Crystal record: Zn10SeSTe8 (C222)

This crystal was built from Mg5STe4 (I-4m2; itself a constructed crystal) by replacing 50% of the S by Se in an ordered pattern, then replacing Mg by Zn.

Structure relaxed by PBEsol in the program VASP. Also run on that structure: the hybrid HSE06 (VASP). Relaxed separately: the machine-learned potential PET-OMat-S.

Computing times, on virtual CPUs of a shared AMD EPYC server
Method | k-points | One run
PBEsol (VASP) | 3×3×3 | 5.4 min on 2 CPUs
r2SCAN (VASP) | 3×3×3 | 6.3 min on 6 CPUs
HSE06 (VASP) | 2×2×2 | 7.9 min on 16 CPUs
PET-OMat-S | n/a | under 1 s on 1 CPU
One run is the wall time to compute the 20-atom cell from scratch, at fixed geometry with those k-points, plus any analysis of its bands, orbitals and charges, which differs between methods.

Spin-orbit coupling is left out of the properties listed below, though the crystal holds Te. The formation energy's elemental references include the S8 molecule.

The crystal is orthorhombic (C222). Its primitive cell in fractional coordinates:
a, b, c = 5.972, 5.972, 15.107 Å; α, β, γ = 101.4°, 90°, 90°
Zn 0.0022 0 0
Zn 0.4978 0.5 0
Zn 0.0081 0.2159 0.4159
Zn 0.4919 0.7 0.4159
Zn 0.4919 0.3 0.5841
Zn 0.0081 0.7841 0.5841
Zn 0.9978 0.3939 0.7917
Zn 0.5022 0.8978 0.7917
Zn 0.5022 0.1022 0.2083
Zn 0.9978 0.6061 0.2083
Se 0.75 0 0.5
S 0.25 0.5 0.5
Te 0.75 0.8016 0.1032
Te 0.25 0.3026 0.1051
Te 0.75 0.1984 0.8968
Te 0.25 0.6974 0.8949
Te 0.75 0.4061 0.3122
Te 0.25 0.906 0.3121
Te 0.75 0.5939 0.6878
Te 0.25 0.094 0.6879

At 0 K, PET-OMat-S finds no imaginary vibration in a supercell of 80 atoms.

Band gap (eV): PBEsol gives 1.09, HSE06 gives 2.17
Formation energy (eV/atom): PBEsol gives −0.444, PET-OMat-S gives −0.512
Volume per atom (Å³): PBEsol gives 26.41, PET-OMat-S gives 27.91
Bulk modulus (GPa): PET-OMat-S gives 45

In PBEsol the gap is direct; the valence edge is mainly Te p; the conduction edge is mainly Zn s and Te s.